Relaxed surfaces of Mo2P3 (C2/m)

Miller indices refer to the conventional cell with roughly a = 12.8 Å, b = 3.2 Å, c = 9.3 Å, beta = 124.7°. A slab's termination, or an adsorbate's site, needn't be the most stable one. Unless it was free, the lattice is the bulk crystal's, which may come from another functional.

A (100) slab (12 Mo and 18 P atoms), relaxed in r2SCAN:
30
Lattice="3.1797 0 0 0 9.3011 0 0 0 28.4281" pbc="T T F"
P 0 7.001 7.191
P 1.59 0.415 7.318
P 1.59 4.002 7.769
Mo 0 2.191 8.012
Mo 1.59 6.211 8.911
Mo 0 8.66 8.937
Mo 1.59 3.339 10.135
P 0 1.515 10.313
P 0 5.247 10.524
P 1.59 7.998 10.606
P 1.59 3.278 12.568
P 0 6.082 12.587
P 0 0.458 12.932
Mo 1.59 7.947 13.1
Mo 0 2.587 14.248
Mo 1.59 5.067 14.18
Mo 0 9.009 15.329
P 1.59 7.197 15.496
P 1.59 1.573 15.841
P 0 4.377 15.86
P 0 8.958 17.822
P 1.59 2.408 17.904
P 1.59 6.14 18.115
Mo 0 4.315 18.293
Mo 0 1.444 19.517
Mo 1.59 8.296 19.491
Mo 1.59 5.464 20.416
P 0 3.653 20.659
P 0 7.239 21.11
P 1.59 0.654 21.237

A (31-3) slab (20 Mo and 30 P atoms), relaxed in r2SCAN:
50
Lattice="7.9801 0 0 1.9746 8.855 0 0 0 24.7861" pbc="T T F"
P 2.355 4.421 7.226
P 2.407 1.087 7.443
P 5.644 4.701 7.675
Mo 8.056 4.643 7.833
Mo 4.066 2.731 7.885
P 4.658 6.696 8.024
P 5.908 1.338 8.438
Mo 6.117 8.659 8.429
Mo 2.226 6.43 8.465
P 7.87 6.847 8.559
P 8.554 3.105 9.494
P 2.428 8.652 9.592
Mo 6.205 3.383 9.832
Mo 2.267 1.365 9.909
P 3.748 3.369 10.092
P 2.811 5.335 10.407
Mo 8.278 5.304 10.503
Mo 4.273 7.318 10.523
P 6.151 8.844 10.744
P 5.936 5.54 10.888
P 6.696 1.842 11.622
P 8.478 7.392 11.861
Mo 0.388 0.048 12.039
Mo 4.343 2.08 12.114
P 1.881 2.061 12.252
P 0.923 4.048 12.534
Mo 6.441 4.029 12.672
Mo 2.416 6.062 12.747
P 4.282 7.573 12.925
P 4.089 4.268 13.164
P 4.849 0.57 13.899
P 6.608 6.12 14.042
Mo 2.506 0.806 14.283
Mo 8.486 7.646 14.263
P 7.974 0.775 14.379
P 7.037 2.741 14.695
Mo 8.518 4.744 14.877
Mo 4.58 2.727 14.954
P 2.351 6.312 15.194
P 2.231 3.005 15.292
P 4.889 8.118 16.227
P 4.877 4.771 16.348
Mo 2.554 8.535 16.321
Mo 6.643 6.306 16.357
P 8.102 8.269 16.762
Mo 6.719 3.378 16.902
Mo 2.729 1.466 16.954
P 5.14 1.409 17.112
P 8.378 5.022 17.343
P 0.449 1.688 17.56

A (310) slab (20 Mo and 30 P atoms), relaxed in r2SCAN:
50
Lattice="7.9801 0 0 -3.7269 8.2717 0 0 0 26.8811" pbc="T T F"
P 0.476 5.774 7.376
P 2.717 3.311 7.935
P 5.879 3.639 8.141
Mo 0.243 3.353 8.289
Mo 0.407 7.658 8.74
Mo 2.11 5.425 9.081
P 0.487 1.266 9.235
P 3.712 1.78 9.217
Mo 6.147 1.658 9.427
P -1.424 6.6 9.704
P 2.33 7.549 10.147
P 0.767 4.091 10.43
Mo -1.723 4.294 10.515
P 3.943 4.76 10.529
Mo 2.182 0.429 10.868
Mo 0.431 6.476 11.301
P 6.595 2.132 11.647
Mo 4.237 2.615 11.654
P 1.785 2.679 11.792
P -3.353 7.583 11.988
P 4.072 0.288 12.472
P -1.055 5.108 12.727
Mo 4.456 5.252 12.866
P 2.104 5.711 12.936
Mo 0.329 1.353 13.286
Mo -1.473 7.442 13.595
P 4.731 3.084 13.945
Mo 2.379 3.543 14.015
P -0.089 3.686 14.154
P 6.49 0.235 14.409
P 2.208 1.212 14.893
P 5.051 6.116 15.089
Mo 2.599 6.18 15.227
P 0.24 6.663 15.235
Mo 6.405 2.319 15.58
Mo 0.4 0.095 16.013
P 2.893 4.035 16.352
Mo 0.579 4.501 16.366
P -1.912 4.704 16.451
P 4.505 1.246 16.734
P 0.279 2.195 17.177
Mo 0.688 7.137 17.454
P -1.632 7.529 17.646
P 3.124 7.015 17.665
Mo 4.726 3.37 17.8
Mo 6.428 1.137 18.141
Mo -1.387 5.442 18.592
P 0.957 5.156 18.74
P 4.118 5.484 18.946
P 6.359 3.021 19.506

A (51-2) slab (24 Mo and 36 P atoms), relaxed in r2SCAN:
60
Lattice="7.8796 0 0 2.4913 9.8954 0 0 0 25.5591" pbc="T T F"
P 7.129 5.783 7.002
P 5.447 4.374 7.182
P 2.127 3.102 7.276
P 3.716 0.132 7.9
Mo 7.758 3.505 7.851
Mo 1.356 1 8.025
Mo 4.836 6.484 7.981
P 3.37 8.459 8.097
P 6.951 1.368 8.202
Mo 7.04 7.848 8.178
P 9.236 8.157 9.158
P 3.017 5.569 9.418
Mo 5.339 0.364 9.767
Mo 2.046 3.438 9.771
Mo 8.5 5.921 9.822
P 4.357 2.562 9.94
Mo 5.237 8.875 9.876
P 6.008 6.532 10.002
P 7.48 3.762 10.114
P 1.387 1.019 10.326
P 7.275 0.746 11.271
P 3.635 7.925 11.462
Mo 9.159 8.3 11.748
P 6.797 9.033 11.694
Mo 3.377 1.346 11.803
Mo 5.937 2.772 11.785
P 5.096 5.053 11.849
Mo 2.678 5.737 11.808
P 8.189 6.131 12.118
P 2.013 3.408 12.246
P 7.942 3.123 13.313
P 1.766 0.4 13.441
P 4.859 1.478 13.71
Mo 7.277 0.794 13.751
Mo 4.018 3.759 13.774
Mo 6.578 5.185 13.756
Mo 3.286 8.126 13.812
P 5.649 7.393 13.865
P 8.811 8.501 14.097
P 2.679 5.785 14.289
P 8.567 5.512 15.233
P 2.474 2.77 15.445
P 3.946 -0.001 15.557
P 5.597 3.969 15.619
Mo 1.454 0.61 15.738
Mo 7.209 7.552 15.683
Mo 7.908 3.094 15.788
Mo 4.616 6.167 15.793
P 6.937 0.962 16.141
P 3.21 8.27 16.401
P 3.004 5.163 17.357
Mo 5.406 8.578 17.381
Mo 8.599 5.532 17.534
P 9.076 7.967 17.462
Mo 5.119 0.048 17.578
Mo 2.196 3.026 17.708
P 6.238 6.4 17.659
P 7.827 3.43 18.283
P 4.507 2.157 18.377
P 2.825 0.748 18.557

A (20-3) slab (16 Mo and 24 P atoms), relaxed in r2SCAN:
40
Lattice="3.1797 0 0 -1.5899 15.8511 0 0 0 26.1127" pbc="T T F"
P 0 6.647 7.372
P 0 11.379 7.618
P 1.59 1.022 7.876
Mo 0 8.946 7.995
Mo 1.59 13.07 8.163
P 0 14.86 8.754
Mo 0 2.555 8.892
Mo 1.59 6.93 9.136
P 1.59 4.378 9.262
P 1.59 9.478 9.645
P 1.59 11.911 10.249
Mo 1.59 14.51 10.73
P 0 1.174 10.776
P 0 6.562 11.067
Mo 1.59 2.942 11.294
Mo 1.59 8.259 11.856
Mo 0 12.426 12.025
P 0 4.631 12.148
P 0 10.001 12.342
P 0 14.804 12.511
P 1.59 2.013 13.602
P 1.59 6.816 13.77
P 1.59 12.186 13.965
Mo 1.59 4.391 14.088
Mo 0 8.558 14.257
Mo 0 13.875 14.818
P 1.59 10.255 15.046
P 1.59 15.643 15.337
Mo 0 2.307 15.383
P 0 4.906 15.864
P 0 7.339 16.468
P 0 12.439 16.851
Mo 0 9.887 16.977
Mo 1.59 14.263 17.221
P 1.59 1.958 17.359
Mo 0 3.747 17.95
Mo 1.59 7.871 18.118
P 0 15.795 18.237
P 1.59 5.438 18.494
P 1.59 10.17 18.74

A (001) slab (8 Mo and 12 P atoms), relaxed in r2SCAN:
20
Lattice="3.1797 0 0 -1.5899 6.3978 0 0 0 28.0027" pbc="T T F"
P 0 0.478 7.252
Mo 0 5.035 7.496
P 1.59 3.313 7.838
Mo 1.59 1.177 9.088
P 0 5.201 9.84
P 0 2.305 10.507
Mo 1.59 6.334 11.251
P 1.59 4.27 12.615
Mo 0 2.492 12.996
P 1.59 0.615 13.076
P 0 5.783 14.927
Mo 1.59 3.905 15.007
P 0 2.127 15.388
Mo 0 0.063 16.752
P 1.59 4.093 17.496
P 1.59 1.197 18.162
Mo 0 5.22 18.914
P 0 3.085 20.165
Mo 1.59 1.362 20.507
P 1.59 5.92 20.75

A (11-1) slab (16 Mo and 24 P atoms), relaxed in r2SCAN:
40
Lattice="6.5924 0 0 -0.6771 7.8505 0 0 0 26.4498" pbc="T T F"
P 3.363 6.592 7.225
P 5.289 7.593 7.3
P 1.112 4.485 8.227
Mo 5.56 5.329 8.299
Mo 4.239 0.95 8.538
P 4.394 3.369 8.893
Mo 1.798 6.712 9.115
P 2.04 1.203 9.524
Mo 0.046 2.708 9.458
P -0.451 6.594 10.144
P 5.668 0.608 10.3
P 3.028 5.843 10.856
Mo 5.063 4.475 11.053
Mo 3.383 0.389 11.359
P 0.795 3.622 11.464
P 3.57 2.795 11.957
Mo 0.969 6.031 12.108
Mo 5.88 1.965 12.401
P 1.314 0.556 12.569
P 5.352 5.835 13.146
P 4.178 7.736 13.304
P 2.301 5.165 13.88
Mo 4.328 3.755 14.049
Mo 1.969 7.54 14.342
P 0.045 2.925 14.493
P 2.82 2.099 14.986
Mo 0.232 5.331 15.091
Mo 5.144 1.245 15.397
P -0.09 7.728 15.594
P 4.539 5.112 16.15
P 3.389 6.977 16.306
P 1.575 4.517 16.926
Mo 3.568 3.012 16.992
Mo 1.14 6.859 17.335
P 5.813 2.351 17.557
Mo 5.968 4.77 17.912
Mo 4.648 0.392 18.151
P 2.503 1.236 18.223
P 4.241 5.978 19.15
P -0.426 6.978 19.224

A (10-2) slab (20 Mo and 30 P atoms), relaxed in r2SCAN:
50
Lattice="3.1797 0 0 0 21.6772 0 0 0 24.9093" pbc="T T F"
P 0.005 6.849 7.191
P 1.594 14.542 7.712
P 0.005 1.404 7.772
Mo 0.005 12.762 7.803
Mo 1.594 8.492 8.047
Mo 1.594 3.141 8.073
P 0.005 10.336 8.155
P 0.005 18.397 8.16
P 0.005 5 8.366
Mo 0.005 20.749 8.516
P 1.594 12.721 9.555
Mo 0.005 14.62 9.943
Mo 1.594 18.938 9.869
P 1.594 7.409 10.104
P 1.594 21.524 10.084
P 1.594 2.278 10.308
P 1.594 16.482 10.287
Mo 1.594 4.929 10.359
Mo 0.005 9.234 10.372
P 1.594 11.03 10.983
P 0.005 18.871 11.827
Mo 0.005 3.076 11.984
P 0.005 5.486 12.067
P 0.005 13.53 12.075
Mo 1.594 15.333 12.377
Mo 1.594 20.598 12.49
P 0.005 0.724 12.792
P 0.005 8.768 12.8
Mo 0.005 11.178 12.883
P 0.005 17.06 13.04
P 1.594 3.224 13.884
Mo 0.005 5.02 14.495
Mo 1.594 9.325 14.509
P 1.594 11.976 14.559
P 1.594 19.449 14.58
P 1.594 6.845 14.763
P 1.594 14.407 14.783
Mo 0.005 21.311 14.924
Mo 1.594 16.993 14.998
P 1.594 1.532 15.312
Mo 0.005 15.182 16.351
P 0.005 9.254 16.501
P 0.005 3.918 16.712
P 0.005 17.534 16.707
Mo 1.594 5.762 16.82
Mo 1.594 11.113 16.794
Mo 0.005 1.492 17.065
P 0.005 12.85 17.095
P 1.594 21.389 17.155
P 0.005 7.405 17.676

A (11-1) slab (16 Mo and 24 P atoms), relaxed in r2SCAN with the first 16 atoms held:
40
Lattice="6.5924 0 0 -0.6771 7.8505 0 0 0 25.983" pbc="T T F"
P 2.311 5.194 11.045
Mo 4.32 3.765 11.22
Mo 1.966 7.549 11.514
P 0.039 2.903 11.606
P 2.809 2.107 12.125
Mo 0.204 5.312 12.218
Mo 5.121 1.245 12.512
P -0.14 7.666 12.687
P 4.587 5.138 13.296
P 3.409 7.012 13.439
P 1.544 4.484 14.048
Mo 3.553 3.055 14.223
Mo 1.2 6.839 14.517
P 5.865 2.193 14.609
P 2.042 1.397 15.128
Mo 6.03 4.602 15.221
P 5.589 0.69 7.32
P 5.952 6.678 7.479
P 3.092 5.943 8.037
Mo 5.108 4.607 8.366
Mo 3.534 0.356 8.623
P 0.72 3.698 8.711
P 3.65 2.83 9.021
Mo 0.996 6.053 9.182
Mo 5.928 1.997 9.493
P 1.381 0.582 9.608
P 5.347 5.855 10.308
P 4.205 7.752 10.427
Mo 4.354 0.513 15.484
P 5.703 6.99 15.667
P 3.759 4.394 16.374
P 2.59 6.281 16.542
Mo 2.797 2.298 17.129
P 0.816 3.827 17.102
Mo 0.295 6.188 17.465
P 5.072 1.524 17.587
Mo 5.293 3.893 18.01
P 1.638 0.547 18.313
Mo 3.164 7.634 18.337
P 4.855 5.989 18.89

A (110) slab (16 Mo and 24 P atoms), relaxed in r2SCAN with the first 14 atoms held:
40
Lattice="6.5924 0 0 -1.444 7.7462 0 0 0 26.6583" pbc="T T F"
P 1.544 7.308 11.184
P 0.537 2.477 11.739
Mo 3.553 6.058 11.9
Mo 0.881 0.125 12.22
P -0.728 5.413 12.59
P 4.086 2.166 12.686
P 5.264 0.383 13.281
P 2.042 4.881 13.377
Mo 1.877 2.423 13.747
Mo 4.354 4.237 14.068
P 2.221 0.071 14.228
P -0.23 2.987 14.783
Mo 2.786 6.568 14.943
Mo 0.115 0.635 15.264
P 3.978 3.8 7.053
Mo 3.396 1.56 7.843
P 2.367 7.018 7.993
Mo 5.866 3.237 8.286
P 1.267 1.907 8.605
Mo 4.154 5.515 8.845
Mo 0.322 7.399 9.243
P 4.893 1.602 9.607
P -0.125 5.028 9.573
P 4.627 7.522 10.114
P 2.83 4.364 10.338
Mo 2.616 1.911 10.717
Mo 5.105 3.719 11.054
P 3.305 2.713 15.717
P 5.101 5.904 15.68
P 4.48 0.937 16.307
P 1.253 5.353 16.434
Mo 1.102 2.89 16.801
Mo 3.585 4.728 17.19
P 1.349 0.523 17.406
P 5.613 3.461 17.826
Mo 2.047 7.129 17.758
Mo 5.827 1.177 18.186
P 2.754 2.971 18.632
P 4.036 6.513 18.785
P 3.719 1.243 19.464

A (11-3) slab (20 Mo and 30 P atoms), relaxed in r2SCAN:
50
Lattice="6.5924 0 0 0.8566 11.0462 0 0 0 25.8393" pbc="T T F"
P 4.057 8.665 6.993
P 5.016 0.337 8.176
Mo 2.573 7.664 8.473
Mo 6.657 1.879 8.728
P 4.391 2.665 8.712
P 1.472 3.72 8.652
P 6.887 6.895 8.92
Mo 5.874 4.551 9.013
Mo 4.269 9.818 9.016
P 3.839 5.905 9.335
P 2.139 9.456 9.944
P 5.769 8.431 10.141
Mo 1.752 5.407 10.445
Mo 6.69 10.713 10.656
P 3.534 0.597 10.823
P 0.815 1.492 10.88
Mo 5.086 2.468 11.032
Mo 3.477 7.679 11.041
P 6.148 4.727 11.324
P 3.044 3.723 11.537
P 1.401 7.187 12.088
P 4.942 6.249 12.373
Mo 0.979 3.217 12.673
Mo 5.999 8.484 12.744
P 3.696 9.375 12.909
P 0.865 10.391 12.93
Mo 4.298 0.236 13.096
Mo 2.725 5.503 13.167
P 5.355 2.47 13.466
P 2.303 1.532 13.751
P 0.66 4.997 14.302
P 4.149 3.993 14.516
Mo 0.227 1.041 14.798
Mo 5.211 6.251 14.808
P 2.889 7.227 14.96
P 6.763 8.123 15.017
Mo 4.464 9.053 15.184
Mo 1.952 3.313 15.394
P 4.527 0.288 15.698
P 2.422 10.31 15.895
P 6.458 2.815 16.504
Mo 4.423 4.169 16.827
Mo 6.885 9.947 16.824
P 3.41 1.825 16.919
P 5.906 6.054 17.128
Mo 3.64 6.841 17.111
P 2.232 4.999 17.188
Mo 1.132 1.056 17.366
P 5.281 8.382 17.663
P 6.239 0.054 18.846
